Relaxed structures: amorphous Ta51Si34Hf15 oxide

A learned potential made each cell by melting and quenching, and DFT then relaxed it at 0 K.

A cell of the glass, with its volume free (Hf5O70Si10Ta16), relaxed in r2SCAN+rVV10:
101
Lattice="11.4074 0 0 0 11.4074 0 0 0 11.4074" pbc="T T T"
O 5.926 6.457 0.147
O 9.951 9.643 0.096
O 7.466 8.84 0.19
Ta 4.08 2.833 0.321
O 10.257 3.33 0.392
O 2.453 1.851 0.598
O 1.621 9.782 0.574
Ta 5.689 8.359 0.83
O 0.202 0.413 0.931
Si 9.603 4.63 1.064
O 4.969 1.381 1.222
Ta 11.269 9.829 1.348
O 5.094 4.056 1.397
O 8.026 4.358 1.635
Ta 6.388 5.4 1.608
O 3.953 7.881 1.593
O 5.469 10.08 1.702
O 7.87 10.868 1.895
O 10.534 5.138 2.223
O 6.6 7.238 2.428
O 11.305 8.2 2.392
Ta 5.964 0.42 2.487
O 7.187 1.86 2.676
O 10.393 10.551 2.889
Si 3.531 7.924 3.132
O 2.118 8.591 3.502
Ta 8.642 10.29 3.548
O 6.371 5.095 3.561
O 3.486 6.358 3.577
Hf 7.645 3.458 3.789
O 1.18 3.871 3.814
Si 0.655 7.973 3.823
O 4.886 0.916 3.944
O 8.633 8.461 3.892
O 9.643 2.894 4.049
O 4.578 8.761 4.007
O 6.68 10.359 4.117
O 3.938 3.673 4.179
Hf 10.788 4.808 4.202
O 8.826 5.389 4.216
O 0.769 6.399 4.247
Hf 7.467 6.813 4.326
Ta 2.556 4.933 4.394
O 8.961 0.388 4.696
O 0.1 1.265 4.982
Si 9.946 1.631 5.039
Si 5.655 9.4 4.988
O 6.539 2.623 5.127
O 0.068 8.82 5.076
Ta 4.607 2.283 5.312
O 2.782 1.627 5.54
O 6.399 8.115 5.679
O 4.935 10.377 6.04
Si 1.332 1.203 6.103
O 10.92 4.467 6.158
O 2.554 5.174 6.236
O 7.225 5.813 6.152
O 9.38 2.218 6.521
O 1.3 11.021 6.539
O 4.85 3.773 6.653
O 9.332 8.807 6.687
Ta 11.188 9.882 6.668
O 9.982 11.288 7.04
O 7.157 11.337 7.135
O 4.949 1.386 7.185
Si 5.535 11.27 7.237
O 0.886 2.175 7.279
O 4.426 6.681 7.383
Ta 6.338 6.624 7.496
Si 3.201 5.638 7.655
Hf 10.809 3.406 7.774
Ta 8.593 0.976 7.872
O 7.199 2.342 8.284
Ta 5.537 3.309 8.322
O 7.37 7.916 8.4
O 11.181 9.225 8.37
O 1.982 6.248 8.548
Ta 9.13 8.791 8.501
O 5.091 10.498 8.55
O 6.303 5.043 8.603
O 3.553 4.41 8.694
O 9.987 4.866 8.883
O 9.819 1.878 9.058
O 8.639 10.55 9.251
O 0.76 3.454 9.51
O 9.792 7.397 9.522
O 0.883 0.624 9.882
Ta 1.795 4.892 9.958
Si 10.201 5.936 10.048
O 4.889 2.652 10.06
Si 5.035 10.496 10.141
O 0.339 5.915 10.626
O 4.931 8.95 10.594
O 3.698 11.275 10.58
O 6.411 11.207 10.692
Hf 10.727 1.694 10.896
Ta 1.946 0.15 11.27
O 9.23 5.711 11.328
Ta 8.15 10.601 11.258
O 9.041 0.843 11.377
O 2.905 4.382 11.381

A cell of the glass, with its volume free (Hf5O70Si10Ta16), relaxed in r2SCAN+rVV10:
101
Lattice="11.2547 0 0 0 11.2547 0 0 0 11.2547" pbc="T T T"
O 5.305 2.36 0.068
O 7.103 11.236 0.268
O 1.243 6.085 0.351
O 9.931 10.346 0.409
O 8.177 6.279 0.484
O 1.249 8.721 0.489
Ta 5.324 0.63 0.699
Ta 1.926 1.665 0.697
O 4.997 6.874 0.666
O 4.186 10.336 0.97
O 0.94 3.174 1.055
Ta 0.296 10.166 1.246
O 6.874 8.57 1.339
O 10.349 5 1.618
O 3.502 1.56 1.792
Si 8.878 5.664 1.799
Ta 0.991 5.013 1.863
O 3.045 4.997 1.851
Si 4.242 6.067 1.878
Hf 5.002 8.802 1.857
O 0.912 0.452 2.332
O 7.88 4.539 2.398
O 5.75 0.619 2.601
O 3.609 7.437 2.641
O 5.463 5.616 2.841
O 9.158 6.878 2.845
O 10.915 9.246 2.805
O 5.793 3.033 2.969
O 0.892 6.73 2.978
Si 6.501 4.449 3.228
O 2.271 9.733 3.539
Ta 4.403 1.884 3.581
O 1.136 3.979 3.601
O 5.594 9.51 3.565
O 8.142 0.498 3.871
Ta 10.485 7.672 3.941
Ta 2.303 7.865 4.164
Ta 1.33 0.034 4.275
O 2.48 1.463 4.275
Ta 6.53 10.936 4.423
O 3.975 3.453 4.667
O 6.856 4.551 4.792
O 2.567 5.959 4.839
O 10.884 0.64 4.89
O 5.021 0.783 4.958
Ta 2.294 4.183 5.001
O 9.36 8.682 5.046
O 10.552 6.009 5.122
O 0.741 8.201 5.113
Hf 9.16 1.497 5.389
O 7.614 6.897 5.626
O 3.492 8.25 5.568
O 9.636 3.437 5.681
O 7.026 9.546 5.67
Si 6.644 5.656 5.94
O 5.163 6.279 5.927
Si 8.081 8.391 6.02
O 7.303 0.785 6.126
O 1.725 10.672 6.1
O 1.18 3.885 6.555
Ta 10.546 4.861 6.567
Si 4.196 7.301 6.686
O 6.893 4.857 7.298
O 9.25 1.468 7.4
O 3.141 6.355 7.449
O 8.578 8.411 7.537
O 0.498 6.408 7.637
O 5.474 10.929 7.576
Si 6.873 0.51 7.668
O 9.375 5.761 7.669
O 3.416 2.473 7.824
O 4.86 8.3 7.751
Ta 1.268 10.559 7.892
O 11.166 9.338 8.169
O 0.812 1.012 8.371
Hf 10.131 7.551 8.389
O 6.647 1.899 8.477
Hf 1.658 2.913 8.517
O 10.723 3.464 8.514
Si 1.917 6.204 8.461
O 7.808 10.849 8.66
O 2.807 9.999 8.808
Ta 9.13 2.553 8.897
Si 6.748 4.887 8.909
Ta 4.706 9.826 8.91
O 1.929 4.766 9.149
Hf 4.775 2.361 9.317
O 5.346 4.227 9.314
O 8.02 3.989 9.453
O 6.795 6.404 9.454
O 1.98 7.426 9.54
O 4.799 0.281 9.992
O 9.322 1.248 10.211
O 5.608 8.899 10.237
O 2.652 2.291 10.323
O 10.681 7.415 10.275
O 8.327 8.768 10.252
Ta 8.467 10.697 10.437
Si 0.95 7.43 10.799
Ta 6.988 7.584 10.968
O 1.127 0.16 11.157

A cell of the glass, with its volume free (Hf4O70Si11Ta16), relaxed in r2SCAN+rVV10:
101
Lattice="11.3421 0 0 0 11.3421 0 0 0 11.3421" pbc="T T T"
O 1.096 8.101 0.021
O 6.068 9.783 0.022
Ta 5.363 2.425 0.094
O 9.756 7.573 0.14
O 6.001 4.29 0.195
Ta 7.52 8.643 0.18
Si 10.764 0.274 0.32
O 0.845 5.245 0.346
O 9.511 3.375 0.396
O 3.457 6.453 0.368
Hf 9.993 5.428 0.539
O 10.904 10.022 0.574
O 5.075 0.698 0.881
Ta 6.489 5.864 1.048
O 3.691 9.752 1.062
Si 5.136 10.457 1.207
O 3.982 3.108 1.275
O 8.208 5.502 1.524
Hf 1.982 9.01 1.71
O 8.34 9.427 1.69
O 10.821 0.92 1.782
O 6.5 7.766 1.845
Si 0.967 4.815 1.922
Si 3.509 6.255 1.961
O 0.629 3.257 2.173
O 2.519 4.993 2.438
O 4.946 5.583 2.382
O 11.042 5.674 2.46
O 5.921 10.199 2.619
O 1.954 10.857 2.647
O 2.918 7.571 2.678
O 0.27 8.792 2.904
Ta 10.607 2.284 3.104
Ta 4.071 3.383 3.14
O 8.69 1.912 3.328
Ta 7.284 8.935 3.293
O 5.786 2.721 3.391
O 2.963 2.011 3.739
O 7.831 7.148 3.901
O 7.565 4.434 4.112
Ta 1.897 0.358 4.231
O 10.236 3.856 4.175
O 9.027 9.511 4.215
O 0.316 1.49 4.403
Ta 10.819 9.023 4.531
Ta 7.41 2.562 4.555
O 3.966 4.446 4.754
O 1.393 5.006 4.849
Si 7.698 5.878 4.853
O 6.212 9.13 4.943
O 6.431 0.941 5.112
O 11.026 7.244 5.108
O 0.767 10.35 5.054
Ta 10.888 5.307 5.165
O 3.414 11.203 5.291
Si 2.732 4.807 5.736
O 6.402 6.053 5.841
O 8.975 5.699 5.857
O 8.902 2.106 6.049
Ta 4.957 0.489 6.166
O 6.635 3.256 6.296
O 3.08 6.163 6.5
Si 6.034 8.969 6.531
O 2.481 3.595 6.772
O 11.038 4.721 6.93
O 10.629 9.25 6.911
O 4.963 7.89 7.017
O 2.378 8.556 6.998
O 4.455 1.829 7.239
Ta 6.261 4.771 7.223
O 7.484 8.674 7.157
O 5.53 10.392 7.202
Si 3.484 7.411 7.423
Ta 9.403 1.412 7.682
O 8.669 11.097 7.813
O 11.203 1.01 8.021
Ta 0.812 8.867 8.004
O 4.686 4.543 8.118
Hf 9.568 5.391 8.156
O 9.382 7.297 8.219
Ta 8.982 9.105 8.193
O 7.641 4.929 8.417
Ta 3.274 3.18 8.472
O 1.563 10.456 8.746
O 2.198 1.666 8.827
O 0.834 7.189 8.807
O 3.444 7.113 8.996
Si 1.055 0.611 9.095
O 8.968 2.556 9.135
O 2.373 4.447 9.492
O 10.722 9.212 9.502
O 4.559 2.437 9.82
O 10.187 5.248 9.944
O 8.201 9.319 9.882
Hf 2.092 6.28 10.216
O 0.616 0.708 10.648
Si 8.781 2.28 10.8
O 9.406 0.766 10.942
O 6.888 6.911 10.862
Si 10.9 8.643 11.047
O 7.213 2.065 11.06

A cell of the glass, with its volume free (Hf5O72Si11Ta16), relaxed in r2SCAN+rVV10:
104
Lattice="11.4501 0 0 0 11.4501 0 0 0 11.4501" pbc="T T T"
Ta 6.445 0.796 0.131
O 3.141 3.817 0.1
O 8.843 7.822 0.164
Ta 1.635 7.966 0.339
O 1.012 2.009 0.566
Ta 3.956 5.504 0.624
Ta 5.131 8.884 0.825
O 3.259 9.079 0.861
O 9.704 1.197 0.989
O 6.77 2.41 1.135
O 4.987 7.052 1.275
O 5.688 4.65 1.384
Si 7.174 5.262 1.406
O 4.785 0.922 1.492
Ta 9.263 3.018 1.573
Si 8.265 7.898 1.698
O 10.473 10.235 1.746
O 1.764 11.349 1.748
O 2.343 6.457 1.774
O 0.452 8.054 1.826
O 7.045 8.972 1.85
O 7.564 11.42 1.855
O 10.942 3.513 2.143
Hf 4.945 2.873 2.163
O 7.427 6.627 2.163
O 8.192 4.378 2.26
O 3.612 4.486 2.509
O 4.915 10.087 2.545
Ta 9.469 0.17 2.625
Hf 0.989 2.18 2.616
Si 10.845 8.927 2.648
Ta 3.442 11.443 2.553
O 3.091 1.897 2.848
O 9.467 8.075 2.757
O 11.07 0.975 3.344
O 8.53 1.957 3.277
Ta 6.779 10.372 3.391
Ta 2.356 5.597 3.502
O 5.993 3.026 3.787
O 1.463 3.83 3.944
O 8.643 10.447 3.911
O 11.419 9.425 4.073
O 6.428 0.569 4.261
Si 7.184 2.043 4.277
O 3.159 11.132 4.402
O 0.867 6.235 4.625
O 3.638 6.202 4.638
O 6.245 9.105 4.704
O 1.783 1.736 5.164
Si 1.747 3.313 5.536
Si 2.431 0.349 5.722
O 7.753 2.427 5.713
Si 0.236 9.635 5.669
O 3.184 3.953 5.906
O 5.836 6.709 5.851
Si 0.35 6.87 6.016
Si 6.369 8.199 6.035
O 10.184 7.087 6.084
O 1.128 10.899 6.051
O 1.064 8.324 6.157
Ta 4.552 5.333 6.308
O 7.914 8.308 6.455
O 10.264 9.657 6.471
O 0.561 3.601 6.559
O 5.974 4.254 6.807
O 3.417 0.62 6.937
Si 9.439 8.312 6.874
O 5.491 8.84 7.248
O 9.121 4.222 7.413
O 0.671 6.109 7.425
Ta 7.55 3.14 7.495
O 6.02 1.73 7.719
O 3.731 6.037 7.798
Hf 11.018 4.304 8.162
O 8.787 1.871 8.422
Ta 4.45 1.285 8.531
O 9.463 8.131 8.513
O 2.757 8.445 8.69
O 3.311 2.758 8.795
Ta 4.491 9.026 8.818
Hf 2.026 6.53 8.967
O 4.406 10.817 9.041
O 7.255 6.484 9.114
O 6.957 3.848 9.235
O 11.253 2.703 9.382
O 1.356 4.681 9.408
O 10.049 5.58 9.593
Ta 8.931 6.955 9.88
Si 6.587 5.21 9.96
O 2.143 0.773 10.058
Ta 9.577 1.68 10.089
Hf 1.914 2.934 10.211
O 10.805 0.218 10.282
O 5.225 1.488 10.313
O 0.649 7.329 10.332
O 5.081 5.383 10.447
O 5.225 8.297 10.372
O 7.993 0.682 10.544
O 2.947 6.681 10.861
O 9.253 3.279 11.147
O 1.185 9.709 11.124
Ta 0.959 0.101 11.263
O 7.598 5.446 11.28
O 5.844 10.452 11.445
